Relaxed structures from a DFT study of interstitial H in amorphous In-Ga-Zn oxide (In:Ga:Zn = 10:1:1)

They can include metastable forms and reference structures, such as a clean host or a free molecule. Learned potentials proposed many of the starting structures, and made any amorphous part.

A periodic cell (Ga6HIn60O105Zn6, charge +1), relaxed in r2SCAN:
178
Lattice="13.4252 0 0 0 13.4252 0 0 0 13.4252" pbc="T T T"
O 6.962 5.802 0.007
O 6.312 10.37 0.027
O 5.798 0.312 0.224
In 10.407 3.287 0.191
O 11.452 12.45 0.162
O 12.354 4.01 0.304
In 0.381 2.47 0.523
O 0.859 6.424 0.53
O 1.852 0.439 0.697
O 9.886 1.408 0.821
In 9.076 6.066 0.805
O 3.216 9.297 0.864
In 2.731 7.209 0.984
O 11.068 6.889 1.116
In 3.918 13.227 1.157
In 6.136 2.247 1.278
O 0.979 11.062 1.432
In 7.217 12.68 1.459
O 3.844 5.483 1.586
O 4.126 1.958 1.679
In 12.867 5.501 1.656
In 5.856 5.934 1.746
In 12.378 10.589 1.697
O 10.44 9.711 1.778
In 2.962 3.626 1.879
In 11.066 0.182 1.993
O 9.613 4.28 1.955
In 5.488 9.858 1.96
O 12.909 1.378 2.119
O 0.927 3.791 2.225
O 5.417 11.997 2.346
In 0.907 13.128 2.545
O 7.203 1.108 2.602
O 6.268 3.988 2.571
O 8.975 12.41 2.583
O 7.905 6.308 2.667
O 5.527 7.753 2.677
In 2.282 10.029 2.769
O 2.81 12.225 2.847
O 7.395 9.675 2.884
H 11.008 3.914 3.014
O 2.252 7.762 2.971
In 11.109 7.927 2.977
O 12.378 12.274 2.972
O 12.802 9.094 3.138
In 9.246 10.48 3.405
In 8.18 4.286 3.469
O 12.538 6.394 3.504
Ga 7.546 7.943 3.507
O 4.246 9.881 3.731
O 1.696 1.218 3.828
O 11.637 3.756 3.76
In 0.142 2.608 3.89
In 8.511 0.593 4.044
O 10.564 0.83 4.014
O 9.428 8.34 4.119
O 3.453 3.419 4.294
Zn 5.238 4.105 4.266
In 3.918 7.812 4.324
In 0.592 7.925 4.425
In 4.162 12.029 4.405
O 1.672 9.701 4.737
Ga 3.106 1.681 4.915
O 8.765 2.776 4.908
O 4.487 5.806 4.926
O 4.64 0.675 4.952
O 10.268 11.337 4.98
Zn 10.745 2.536 5.052
O 0.691 4.26 5.075
In 11.714 12.805 5.104
O 6.887 4.604 5.277
In 12.342 5.322 5.333
O 7.038 7.672 5.259
O 0.223 12.437 5.438
In 2.541 5.004 5.579
O 12.48 1.59 5.736
O 2.237 7.102 5.655
O 7.968 13.237 5.848
O 5.42 11.523 5.956
O 13.048 7.104 6.105
O 8.069 9.994 6.062
In 6.101 9.588 6.284
O 2.734 12.216 6.279
Ga 7.799 3.427 6.415
In 5.915 6.288 6.445
In 8.88 8.136 6.419
O 4.603 8.152 6.382
In 1.064 10.721 6.382
In 6.047 0.267 6.472
O 2.189 1.883 6.529
O 11.145 4.039 6.498
O 10.483 6.853 6.464
In 9.102 11.613 6.708
In 1.054 0.202 6.923
O 12.743 9.68 6.979
O 6.719 2.182 7.221
Ga 11.883 8.078 7.238
O 10.918 12.446 7.479
In 12.248 2.594 7.584
O 8.598 4.519 7.639
In 2.754 7.851 7.55
O 2.768 5.074 7.68
In 3.958 11.356 7.763
O 0.188 4.117 7.92
O 7.156 7.453 7.894
In 10.476 5.45 8.019
O 10.23 9.109 7.985
O 2.38 9.865 7.975
O 5.72 4.923 8.196
Zn 12.075 11.037 8.179
O 0.457 12.03 8.174
In 1.976 3.056 8.302
O 5.303 13.001 8.268
O 5.706 10.145 8.35
O 0.345 1.526 8.75
O 8.407 11.93 8.681
O 12.193 7.003 8.777
O 10.826 1.712 8.906
O 3.803 2.335 8.898
In 5.894 2.864 9.051
In 0.492 5.69 9.106
In 7.584 5.704 9.109
O 4.165 7.352 9.175
Zn 6.582 11.771 9.194
In 9.896 13.237 9.197
O 1.494 7.502 9.35
In 3.984 5.265 9.446
In 6.003 8.46 9.573
O 11.047 4.285 9.682
O 9.444 6.567 9.664
O 3.187 11.989 9.658
In 4.048 0.429 9.827
In 1.342 11.058 9.79
In 9.722 8.741 9.961
O 12.655 10.26 9.989
O 7.648 3.777 10.166
In 9.545 2.877 10.267
O 2.084 4.471 10.287
O 5.847 1.288 10.369
In 12.453 1.393 10.457
In 13.137 8.249 10.509
O 8.786 0.867 10.749
O 6.471 6.484 10.742
O 7.731 9.054 10.693
O 11.364 12.978 10.728
O 4.797 4.008 10.937
In 3.081 8.114 10.861
In 11.011 5.805 11.125
O 13.198 6.058 11.124
O 4.727 9.35 11.139
O 6.329 11.849 11.136
O 11.181 7.891 11.334
O 1.518 9.411 11.303
O 2.973 1.096 11.467
Zn 3.195 3.003 11.533
O 9.993 10.302 11.653
O 10.908 2.24 11.763
In 12.063 11.305 11.834
O 0.85 12.029 11.756
In 6.95 0.613 11.898
In 6.596 4.421 11.918
O 0.211 1.456 12.111
Zn 7.446 7.445 12.05
In 7.973 10.706 12.094
Ga 5.031 10.881 12.134
In 1.411 5.329 12.245
Ga 1.597 0.23 12.288
O 3.039 6.687 12.315
In 10.104 0.271 12.467
O 9.673 4.921 12.475
O 7.111 2.667 12.922
O 3.618 11.782 12.909
O 8.299 12.629 12.983
O 12.539 9.729 13.145
In 1.884 10.548 13.056
O 2.143 3.557 13.152
In 10.655 8.749 13.238
O 8.729 7.948 13.3

A periodic cell (Ga6HIn60O105Zn6, charge +1), relaxed in HSE06:
178
Lattice="13.4252 0 0 0 13.4252 0 0 0 13.4252" pbc="T T T"
O 6.964 5.808 0.014
O 6.315 10.266 0.011
O 11.43 12.487 0.136
O 5.795 0.345 0.22
In 10.407 3.298 0.192
O 12.343 4.003 0.343
In 0.371 2.488 0.498
O 0.871 6.388 0.529
O 1.901 0.421 0.682
O 9.904 1.423 0.812
In 9.089 6.067 0.814
O 3.117 9.27 0.839
In 2.718 7.203 0.984
O 11.074 6.9 1.14
In 3.946 13.2 1.149
In 6.128 2.274 1.277
O 0.989 11.075 1.435
In 7.229 12.737 1.45
O 3.867 5.494 1.546
In 12.857 5.519 1.642
O 4.13 1.984 1.677
In 2.973 3.647 1.75
In 12.408 10.575 1.727
In 5.873 5.964 1.754
O 10.471 9.718 1.796
In 11.106 0.204 1.959
O 9.604 4.284 1.958
In 5.565 9.871 2.002
O 12.95 1.376 2.088
O 0.971 3.772 2.198
O 5.457 11.986 2.283
In 0.943 13.137 2.508
O 7.227 1.152 2.583
O 6.268 4.014 2.569
O 8.957 12.415 2.572
O 7.922 6.317 2.681
O 5.527 7.767 2.677
In 2.295 10.018 2.746
O 2.835 12.226 2.841
O 7.435 9.659 2.93
H 11.044 3.901 3.012
O 2.272 7.744 2.985
In 11.128 7.922 2.994
O 12.404 12.292 2.95
O 12.822 9.068 3.134
In 9.276 10.498 3.384
In 8.175 4.285 3.464
O 12.549 6.375 3.493
Ga 7.628 7.938 3.557
O 11.672 3.736 3.75
O 4.239 9.891 3.704
O 1.673 1.188 3.87
In 0.178 2.619 3.857
In 8.526 0.597 4.014
O 10.568 0.836 3.963
O 9.474 8.364 4.136
Zn 5.236 4.104 4.267
In 3.938 7.818 4.315
O 3.476 3.4 4.413
In 0.617 7.921 4.423
In 4.074 12.002 4.472
O 1.657 9.718 4.711
O 8.774 2.789 4.906
O 4.505 5.825 4.919
O 4.6 0.631 4.981
Ga 3.085 1.667 4.953
Zn 10.752 2.54 5.039
O 10.232 11.399 4.968
O 0.723 4.243 5.071
In 11.711 12.826 5.06
O 6.897 4.605 5.272
In 12.388 5.301 5.319
O 7.087 7.677 5.294
O 0.173 12.413 5.497
In 2.568 5.01 5.579
O 12.432 1.591 5.742
O 2.25 7.102 5.677
O 7.927 13.254 5.796
O 5.393 11.495 5.961
O 13.023 7.105 6.06
O 8.073 10.002 6.159
In 6.11 9.594 6.321
O 2.705 12.171 6.28
Ga 7.793 3.427 6.413
In 5.938 6.291 6.432
O 4.626 8.155 6.364
In 1.043 10.692 6.384
In 6.032 0.265 6.469
O 11.177 4.068 6.499
O 10.461 6.882 6.511
In 8.88 8.164 6.509
O 2.171 1.805 6.576
In 9.072 11.676 6.693
In 1.019 0.16 6.962
O 12.737 9.658 6.987
O 6.705 2.186 7.215
Ga 11.884 8.059 7.239
In 2.781 7.863 7.549
O 10.881 12.428 7.514
In 12.237 2.588 7.585
O 8.594 4.515 7.639
O 2.771 5.022 7.666
In 3.94 11.344 7.77
O 7.148 7.449 7.917
O 0.186 4.09 7.958
In 10.465 5.442 8.011
O 2.379 9.852 7.958
O 10.244 9.111 8.051
O 5.732 4.926 8.183
Zn 12.047 11.011 8.182
O 0.445 11.994 8.192
O 5.269 12.995 8.246
In 1.968 3.035 8.281
O 5.684 10.135 8.371
O 8.347 12.044 8.637
O 0.309 1.509 8.759
O 12.221 6.995 8.771
O 10.813 1.721 8.911
O 3.792 2.351 8.921
In 5.896 2.864 9.052
In 0.501 5.678 9.111
In 7.587 5.699 9.113
O 4.161 7.335 9.171
Zn 6.553 11.778 9.206
In 9.882 13.252 9.205
O 1.5 7.489 9.337
In 3.984 5.25 9.406
In 5.999 8.449 9.586
O 3.15 12.012 9.627
O 11.019 4.3 9.681
O 9.443 6.567 9.665
In 4.037 0.432 9.806
In 1.326 11.064 9.809
In 9.715 8.727 10
O 12.645 10.259 10.016
O 7.651 3.777 10.17
O 5.85 1.262 10.336
In 9.546 2.882 10.269
O 2.093 4.491 10.278
In 12.438 1.38 10.466
In 13.131 8.246 10.465
O 6.492 6.478 10.749
O 7.726 9.05 10.706
O 11.341 12.98 10.731
O 8.782 0.887 10.77
In 3.064 8.104 10.849
O 4.807 4.02 10.905
In 11.007 5.816 11.111
O 13.197 6.053 11.113
O 4.71 9.323 11.124
O 6.321 11.819 11.154
O 11.196 7.892 11.341
O 1.514 9.415 11.282
O 2.963 1.094 11.438
Zn 3.184 3.006 11.466
O 9.972 10.293 11.681
O 10.908 2.252 11.758
In 12.039 11.31 11.844
O 0.851 12.031 11.765
In 6.933 0.638 11.894
In 6.582 4.45 11.907
O 0.208 1.449 12.112
Zn 7.436 7.462 12.078
In 7.962 10.71 12.106
Ga 5.035 10.828 12.148
In 1.417 5.348 12.22
Ga 1.603 0.234 12.284
O 3.019 6.703 12.31
In 10.082 0.289 12.464
O 9.709 4.939 12.493
O 7.055 2.693 12.909
O 3.634 11.741 12.915
In 1.871 10.548 13.048
O 8.273 12.645 12.973
O 2.129 3.562 13.103
O 12.518 9.761 13.169
O 8.762 7.929 13.306
In 10.665 8.751 13.252

A periodic cell (Ga6HIn60O105Zn6, charge +1), relaxed in r2SCAN:
178
Lattice="13.4252 0 0 0 13.4252 0 0 0 13.4252" pbc="T T T"
O 6.294 10.344 0.023
O 5.799 0.292 0.219
In 10.394 3.286 0.192
O 11.453 12.419 0.168
O 12.371 3.926 0.343
In 0.409 2.376 0.546
H 0.179 7.073 0.525
O 1.857 0.445 0.694
In 9.057 6.086 0.748
O 9.891 1.395 0.827
O 0.729 6.315 0.778
O 2.985 9.314 0.833
O 11.045 6.891 1.1
In 2.933 7.212 1.103
In 3.92 13.18 1.156
In 6.143 2.234 1.265
O 0.93 11.153 1.43
O 3.855 5.339 1.507
In 7.228 12.695 1.463
O 4.155 1.879 1.716
In 5.845 5.94 1.722
In 12.348 10.641 1.663
O 9.479 4.313 1.828
O 10.44 9.715 1.769
In 2.992 3.531 1.911
In 11.085 0.21 2.005
In 12.711 5.083 2.012
In 5.538 9.821 1.977
O 12.948 1.316 2.153
O 5.006 7.752 2.2
O 0.979 3.682 2.265
O 5.456 11.952 2.346
O 6.268 3.989 2.535
O 7.233 1.12 2.593
O 8.976 12.413 2.602
In 0.909 13.089 2.585
O 7.825 6.351 2.666
In 2.214 10.011 2.745
O 2.827 12.18 2.834
In 11.207 7.938 2.919
O 7.421 9.543 2.919
O 2.201 7.708 3.001
O 12.311 12.266 2.992
O 12.896 9.117 3.065
In 8.178 4.289 3.412
In 9.27 10.49 3.4
O 12.569 6.432 3.566
Ga 7.848 7.91 3.634
O 11.911 3.805 3.724
O 4.257 9.857 3.723
O 1.754 1.165 3.865
In 8.541 0.616 4.046
In 0.203 2.54 3.983
O 10.6 0.896 4.052
Zn 5.273 4.104 4.24
O 9.592 8.365 4.161
O 3.52 3.388 4.318
In 3.849 7.853 4.346
In 4.158 11.988 4.41
In 0.583 7.903 4.456
O 1.727 9.645 4.747
Zn 10.749 2.717 4.809
O 4.527 5.851 4.845
O 4.685 0.634 4.929
Ga 3.167 1.653 4.938
O 8.757 2.805 4.852
O 10.251 11.367 4.983
O 0.838 4.208 5.137
In 11.723 12.81 5.114
O 6.895 4.619 5.254
O 7.098 7.655 5.278
O 0.245 12.344 5.323
In 12.467 5.23 5.359
In 2.641 5.012 5.588
O 2.256 7.093 5.701
O 12.666 1.446 5.83
O 7.984 13.256 5.842
O 5.447 11.507 5.954
O 8.084 9.977 6.085
O 13.078 7.038 6.152
O 2.745 12.175 6.226
In 6.109 9.579 6.298
Ga 7.805 3.434 6.382
O 11.137 3.973 6.444
In 5.933 6.286 6.421
O 4.626 8.131 6.397
In 1.073 10.695 6.364
In 6.063 0.254 6.462
O 10.477 6.874 6.531
O 2.272 1.807 6.565
In 8.88 8.154 6.604
In 9.088 11.631 6.705
In 0.986 0.203 6.807
O 12.746 9.634 6.954
O 6.72 2.192 7.189
Ga 11.909 8.03 7.253
O 10.91 12.442 7.479
In 12.215 2.544 7.572
O 8.583 4.535 7.611
In 2.754 7.846 7.588
O 2.771 5.036 7.693
In 3.948 11.365 7.749
O 0.138 4.112 7.924
O 7.151 7.474 7.913
In 10.477 5.398 7.992
O 10.254 9.155 8.046
O 2.374 9.861 7.978
Zn 12.043 10.996 8.139
O 0.436 12.023 8.095
O 5.726 4.934 8.178
In 1.941 3.032 8.265
O 5.29 13.009 8.253
O 5.684 10.144 8.363
O 8.379 11.952 8.671
O 0.331 1.53 8.767
O 12.206 6.991 8.822
O 10.799 1.706 8.915
O 3.79 2.4 8.936
In 5.906 2.864 9.026
In 7.583 5.709 9.111
In 0.488 5.651 9.16
O 4.139 7.332 9.217
Zn 6.559 11.775 9.201
In 9.885 13.233 9.203
In 3.975 5.228 9.436
O 1.486 7.473 9.365
O 9.443 6.575 9.639
In 5.966 8.459 9.592
O 3.158 12.022 9.624
O 11.041 4.278 9.671
In 1.318 11.082 9.745
In 4.03 0.458 9.797
In 9.707 8.749 9.998
O 12.633 10.278 9.962
O 7.644 3.778 10.151
O 5.852 1.284 10.337
In 9.54 2.873 10.294
O 2.059 4.487 10.327
In 12.451 1.389 10.462
In 13.129 8.266 10.471
O 6.454 6.49 10.729
O 7.707 9.066 10.693
O 11.347 12.977 10.735
O 8.777 0.861 10.765
In 3.037 8.088 10.903
O 4.785 4.026 10.962
In 11.002 5.819 11.096
O 6.303 11.838 11.143
O 13.193 6.068 11.2
O 4.693 9.32 11.171
O 11.183 7.9 11.335
O 1.486 9.428 11.25
O 2.989 1.098 11.468
Zn 3.171 3.01 11.517
O 9.983 10.302 11.671
O 0.83 12.04 11.724
O 10.907 2.229 11.772
In 12.052 11.296 11.817
In 6.932 0.596 11.884
In 6.596 4.41 11.914
O 0.217 1.432 12.106
Zn 7.397 7.459 12.054
In 7.952 10.696 12.108
Ga 5.002 10.868 12.146
Ga 1.616 0.219 12.28
In 1.352 5.279 12.322
O 9.677 4.908 12.425
O 2.856 6.739 12.433
In 10.099 0.256 12.476
O 7.103 2.647 12.902
O 3.583 11.771 12.902
In 1.794 10.56 13.035
O 8.295 12.614 12.987
O 12.564 9.706 13.131
O 2.119 3.533 13.164
In 10.644 8.747 13.236
O 8.705 7.976 13.274
O 6.957 5.811 13.404

A periodic cell (Ga6HIn60O105Zn6, charge +1), relaxed in HSE06:
178
Lattice="13.4252 0 0 0 13.4252 0 0 0 13.4252" pbc="T T T"
O 6.315 10.323 0.019
O 11.438 12.461 0.142
O 5.791 0.301 0.216
In 10.412 3.307 0.199
O 12.383 3.904 0.384
In 0.409 2.365 0.524
H 0.202 7.039 0.556
O 1.893 0.447 0.676
In 9.074 6.095 0.743
O 9.92 1.419 0.823
O 0.751 6.278 0.78
O 2.835 9.278 0.827
O 11.035 6.932 1.077
In 2.97 7.212 1.116
In 3.938 13.152 1.153
In 6.14 2.239 1.271
O 0.928 11.185 1.435
In 7.222 12.707 1.447
O 3.887 5.335 1.494
O 4.161 1.884 1.722
In 5.87 5.958 1.707
In 12.367 10.641 1.674
In 3.007 3.534 1.773
O 9.468 4.328 1.823
O 10.467 9.739 1.76
In 11.125 0.231 1.974
In 12.79 5.039 2.033
O 5.006 7.777 2.036
In 5.598 9.814 1.999
O 12.986 1.307 2.132
O 1.031 3.64 2.258
O 5.471 11.929 2.311
O 6.27 4.003 2.53
O 7.244 1.127 2.572
O 8.944 12.398 2.587
In 0.94 13.102 2.55
O 7.824 6.359 2.683
In 2.207 10.004 2.729
O 2.841 12.172 2.831
In 11.232 7.931 2.892
O 2.226 7.658 3.029
O 12.92 9.094 3.035
O 7.435 9.521 2.974
O 12.324 12.281 2.976
In 8.171 4.296 3.405
In 9.287 10.488 3.369
O 12.577 6.408 3.532
O 11.96 3.773 3.728
Ga 7.905 7.896 3.687
O 4.245 9.831 3.692
O 1.743 1.13 3.908
In 8.548 0.604 4.01
O 10.596 0.889 4.013
In 0.246 2.536 3.996
O 9.643 8.385 4.125
Zn 5.261 4.124 4.228
In 0.588 7.888 4.434
In 3.801 7.882 4.41
In 4.115 11.959 4.44
O 3.547 3.374 4.457
O 1.715 9.634 4.729
Zn 10.769 2.701 4.808
O 8.772 2.83 4.843
O 4.53 5.893 4.838
O 4.656 0.591 4.953
Ga 3.159 1.636 4.979
O 10.203 11.408 4.964
O 0.862 4.217 5.135
In 11.705 12.804 5.068
O 6.892 4.624 5.247
In 12.49 5.215 5.336
O 7.158 7.652 5.332
O 0.191 12.321 5.375
In 2.663 5.018 5.604
O 12.628 1.461 5.834
O 2.246 7.095 5.762
O 7.951 13.273 5.795
O 5.429 11.477 5.95
O 13.027 7.047 6.085
O 8.089 9.977 6.187
O 2.722 12.122 6.211
In 6.119 9.583 6.341
Ga 7.799 3.441 6.371
O 11.165 4 6.449
In 5.951 6.289 6.411
O 4.643 8.137 6.411
In 1.057 10.673 6.364
In 6.055 0.257 6.456
O 2.241 1.738 6.601
O 10.443 6.906 6.577
In 8.861 8.173 6.734
In 9.06 11.682 6.69
In 0.926 0.18 6.83
O 12.741 9.621 6.966
O 6.713 2.2 7.183
Ga 11.907 8.019 7.249
O 10.876 12.43 7.5
In 12.211 2.555 7.582
O 8.571 4.545 7.604
In 2.769 7.862 7.622
O 2.786 4.985 7.693
In 3.929 11.364 7.742
O 0.152 4.095 7.961
In 10.458 5.395 7.982
O 7.132 7.476 7.954
O 2.366 9.858 7.974
O 10.262 9.159 8.117
Zn 12.023 10.984 8.144
O 0.43 12.003 8.108
In 1.942 3.01 8.246
O 5.733 4.941 8.171
O 5.262 13.006 8.223
O 5.657 10.141 8.386
O 8.33 12.056 8.631
O 0.298 1.523 8.775
O 12.238 6.991 8.811
O 10.79 1.72 8.916
O 3.782 2.401 8.945
In 5.906 2.866 9.021
In 7.581 5.705 9.121
In 0.494 5.639 9.178
O 4.133 7.327 9.238
Zn 6.534 11.787 9.203
In 9.871 13.254 9.203
In 3.98 5.227 9.415
O 1.493 7.457 9.375
O 9.438 6.58 9.643
In 5.959 8.46 9.613
O 3.135 12.041 9.596
O 11.018 4.298 9.661
In 4.028 0.458 9.776
In 1.311 11.089 9.752
In 9.702 8.742 10.043
O 12.635 10.286 9.982
O 7.65 3.779 10.155
O 5.858 1.264 10.304
In 9.547 2.883 10.297
O 2.076 4.51 10.336
In 13.129 8.273 10.434
In 12.438 1.378 10.468
O 6.464 6.487 10.735
O 7.702 9.073 10.702
O 11.324 12.984 10.733
O 8.776 0.886 10.78
O 4.798 4.029 10.928
In 3.03 8.087 10.921
In 11.006 5.832 11.082
O 6.293 11.827 11.15
O 13.193 6.054 11.195
O 4.689 9.3 11.186
O 1.486 9.432 11.231
O 11.205 7.904 11.334
O 2.99 1.094 11.442
Zn 3.162 3.011 11.456
O 9.968 10.299 11.688
O 0.835 12.046 11.723
O 10.913 2.244 11.768
In 12.029 11.309 11.817
In 6.915 0.618 11.879
In 6.585 4.42 11.902
O 0.225 1.426 12.095
Zn 7.383 7.47 12.071
In 7.947 10.713 12.106
Ga 5.009 10.845 12.16
Ga 1.628 0.222 12.268
In 1.369 5.302 12.307
O 9.724 4.921 12.437
O 2.861 6.746 12.444
In 10.081 0.282 12.475
O 7.039 2.656 12.892
O 3.585 11.727 12.923
In 1.756 10.563 13.027
O 8.277 12.638 12.971
O 2.11 3.536 13.13
O 12.553 9.75 13.137
In 10.653 8.754 13.238
O 8.725 7.967 13.264
O 6.979 5.796 13.399

A periodic cell (Ga6HIn60O105Zn6, charge +1), relaxed in r2SCAN:
178
Lattice="13.4252 0 0 0 13.4252 0 0 0 13.4252" pbc="T T T"
O 6.278 10.306 0.057
In 10.444 3.29 0.208
O 11.459 12.394 0.163
O 5.798 0.297 0.253
O 12.423 3.909 0.35
In 0.444 2.34 0.596
O 1.846 0.442 0.699
In 9.029 6.057 0.737
O 9.924 1.389 0.832
O 0.709 6.292 0.782
O 2.984 9.22 0.817
In 2.613 7.128 1.026
O 10.99 6.873 1.082
In 3.902 13.217 1.164
In 6.15 2.257 1.282
O 0.938 11.15 1.396
In 12.319 10.733 1.488
In 7.244 12.718 1.5
O 3.857 5.488 1.596
O 4.15 1.933 1.705
O 9.442 4.262 1.8
In 5.859 5.969 1.768
H 13.323 8.209 1.759
O 10.492 9.707 1.811
In 3.021 3.617 1.882
In 11.084 0.202 2.036
In 12.826 5.147 1.979
In 5.558 9.883 2.041
O 12.955 1.285 2.204
O 1.016 3.651 2.289
O 5.46 11.996 2.389
O 13.053 8.82 2.47
O 7.237 1.141 2.614
O 6.259 4.011 2.557
O 9.016 12.449 2.622
O 7.92 6.342 2.665
O 5.563 7.79 2.712
In 2.228 9.999 2.706
In 0.899 13.063 2.662
O 2.826 12.191 2.824
In 11.085 7.881 2.894
O 7.458 9.689 2.931
O 2.304 7.695 3.033
O 12.294 12.196 2.987
In 8.192 4.308 3.423
In 9.303 10.514 3.431
Ga 7.622 7.954 3.542
O 12.526 6.489 3.593
O 11.933 3.837 3.719
O 4.164 9.877 3.721
O 1.751 1.161 3.917
In 0.225 2.569 4.006
In 8.551 0.65 4.067
O 10.617 0.901 4.07
O 9.511 8.37 4.136
Zn 5.289 4.082 4.283
In 3.994 7.807 4.334
O 3.525 3.395 4.352
In 4.165 12.016 4.409
In 0.666 7.78 4.453
O 1.286 9.734 4.538
Zn 10.775 2.734 4.8
O 8.777 2.807 4.857
O 4.549 5.81 4.93
O 4.686 0.647 4.963
Ga 3.167 1.67 4.972
O 10.296 11.342 5.025
O 0.847 4.301 5.085
In 11.717 12.83 5.143
O 6.921 4.616 5.264
O 7.118 7.659 5.285
O 0.252 12.404 5.288
In 12.437 5.243 5.377
In 2.655 5.024 5.625
O 2.324 7.149 5.685
O 7.998 13.252 5.847
O 12.658 1.478 5.858
O 5.449 11.495 5.957
O 8.094 9.996 6.079
O 13.141 7.023 6.18
O 2.739 12.14 6.178
In 1.056 10.706 6.318
Ga 7.827 3.432 6.391
O 11.114 3.978 6.446
O 4.653 8.146 6.409
In 6.143 9.579 6.374
In 6.081 0.249 6.478
In 5.973 6.287 6.456
O 10.529 6.861 6.478
In 8.931 8.154 6.455
O 2.255 1.833 6.595
In 9.097 11.63 6.726
In 0.968 0.233 6.804
O 12.727 9.65 6.917
O 6.747 2.187 7.203
Ga 11.933 8.033 7.243
O 10.907 12.464 7.495
In 12.183 2.564 7.603
O 8.575 4.563 7.61
In 2.774 7.837 7.605
O 2.726 5.101 7.726
In 3.941 11.368 7.726
O 0.128 4.12 7.888
O 7.15 7.487 7.924
O 2.36 9.862 7.92
In 10.468 5.424 7.989
O 10.242 9.137 8.003
Zn 12.039 11.001 8.115
O 0.436 12.028 8.06
O 5.71 4.929 8.201
In 1.918 3.04 8.326
O 5.281 13.006 8.254
O 5.668 10.155 8.402
O 8.363 11.961 8.683
O 0.305 1.545 8.797
O 12.194 6.992 8.803
O 10.768 1.713 8.931
O 3.801 2.401 8.906
In 5.906 2.861 9.035
In 0.493 5.657 9.132
In 7.571 5.714 9.118
O 4.138 7.323 9.234
Zn 6.542 11.786 9.233
In 9.859 13.25 9.215
O 1.474 7.485 9.363
In 3.95 5.217 9.463
O 9.433 6.574 9.631
In 5.957 8.452 9.607
O 3.142 12.028 9.596
O 11.024 4.273 9.654
In 1.313 11.075 9.717
In 4.013 0.468 9.79
O 12.641 10.269 9.919
In 9.682 8.747 9.955
O 7.628 3.782 10.161
O 5.848 1.263 10.336
In 9.522 2.887 10.319
O 2.014 4.417 10.306
In 12.438 1.411 10.487
In 13.12 8.256 10.487
O 7.697 9.063 10.7
O 11.328 12.994 10.742
O 8.761 0.863 10.798
O 6.452 6.481 10.751
In 3.022 8.06 10.922
O 4.764 4.011 10.972
In 10.982 5.817 11.079
O 13.15 6.047 11.146
O 4.679 9.301 11.191
O 1.489 9.43 11.238
O 6.3 11.822 11.178
O 11.156 7.902 11.304
O 2.961 1.103 11.457
Zn 3.125 3.029 11.537
O 9.97 10.304 11.654
In 12.033 11.292 11.746
O 0.83 12.034 11.704
O 10.899 2.236 11.78
In 6.912 0.597 11.905
In 6.568 4.424 11.921
O 0.195 1.425 12.14
Zn 7.388 7.471 12.064
In 7.949 10.683 12.135
Ga 5.002 10.839 12.172
Ga 1.597 0.216 12.28
O 9.675 4.889 12.415
In 1.196 5.262 12.396
O 2.812 6.644 12.366
In 10.089 0.254 12.49
O 7.074 2.657 12.902
O 3.595 11.751 12.937
O 12.537 9.705 13.038
In 1.816 10.551 13.015
O 8.289 12.605 13.018
O 2.128 3.541 13.189
In 10.643 8.714 13.216
O 8.689 7.989 13.291
O 6.918 5.831 13.422
